Relaxed structures: In0.3125Ga0.6875As0.375Sb0.625/In0.1875Al0.8125As0.125Sb0.875 on InAs(001)

Each layer is strained to the substrate's lattice, and an alloy is one quasirandom cell.

A superlattice of the two layers (Al20As15Ga18In10Sb33), relaxed in r2SCAN:
96
Lattice="8.6069 0 0 0 8.6069 0 0 0 36.9168" pbc="T T T"
Ga 4.215 0.134 0.653
Ga 4.239 4.158 0.656
Ga 0.097 0.036 0.76
Ga 0.059 4.262 0.77
As 2.19 0.123 2.116
As 2.196 4.17 2.115
Sb 6.424 0.048 2.165
Sb 6.4 4.256 2.222
In 2.26 6.46 3.538
Ga 2.179 2.131 3.623
Ga 6.311 6.483 3.65
Ga 6.435 2.125 3.792
As 0.03 2.146 5.022
As 4.282 2.06 5.119
Sb 8.51 6.449 5.078
As 4.373 6.55 5.157
Ga 4.327 0.004 6.595
In 4.336 4.301 6.6
In 8.578 0.11 6.695
In 8.569 4.181 6.7
Sb 2.267 8.554 8.247
Sb 2.18 4.37 8.342
Sb 6.334 0.046 8.38
Sb 6.415 4.261 8.484
Ga 2.174 6.488 9.877
Ga 6.438 6.482 9.948
In 2.265 2.132 9.972
Ga 6.316 2.129 10.053
Sb 8.539 2.136 11.531
Sb 0.046 6.482 11.477
Sb 4.266 6.465 11.499
As 4.355 2.147 11.564
Ga 4.249 0.11 12.986
Ga 4.239 4.199 12.968
Ga 0.085 4.305 13.049
Ga 0.084 0.009 13.078
As 2.196 0.122 14.419
As 2.199 4.195 14.423
Sb 6.437 0.013 14.525
Sb 6.424 4.307 14.496
Ga 2.185 2.145 15.92
In 2.274 6.475 15.859
Ga 6.324 6.456 16.024
Ga 6.447 2.17 16.058
As 0.028 2.207 17.322
As 4.301 2.135 17.407
Sb 8.546 6.403 17.435
As 4.367 6.49 17.518
Al 4.314 4.283 18.744
Al 0.013 4.154 18.84
Al 4.393 0.039 18.876
In 8.534 0.137 18.986
Sb 6.429 4.249 20.355
Sb 2.196 4.256 20.358
Sb 2.28 0.045 20.508
As 6.32 0.064 20.489
Al 6.428 6.529 21.808
Al 2.164 6.411 21.919
Al 6.319 2.099 21.967
Al 2.296 2.2 22.059
Sb 8.591 2.217 23.434
Sb 4.328 6.368 23.444
Sb 8.574 6.387 23.415
As 4.33 2.234 23.491
In 4.305 0.073 25.045
Al 4.324 4.205 25.011
Al 8.592 4.3 25.087
In 0.006 8.602 25.115
Sb 2.184 4.287 26.651
Sb 6.428 4.286 26.651
Sb 2.175 0.006 26.846
Sb 6.439 0.005 26.838
Al 2.176 2.188 28.341
Al 6.439 2.199 28.311
Al 2.189 6.412 28.322
Al 6.426 6.399 28.293
Sb 8.591 6.369 29.848
Sb 4.33 2.148 29.941
Sb 8.589 2.239 29.854
Sb 4.329 6.457 29.933
In 8.503 0.01 31.549
Al 4.319 4.308 31.488
Al 8.587 4.295 31.506
Al 4.412 8.602 31.554
Sb 2.161 4.285 33.039
Sb 2.241 0.01 33.097
As 6.346 0.01 33.145
Sb 6.439 4.303 33.095
Al 6.33 2.064 34.607
Al 2.154 6.437 34.593
Al 6.427 6.555 34.579
Al 2.254 2.161 34.652
As 4.29 2.144 36.072
Sb 8.598 2.139 36.088
Sb 0.008 6.465 36.158
Sb 4.276 6.452 36.165
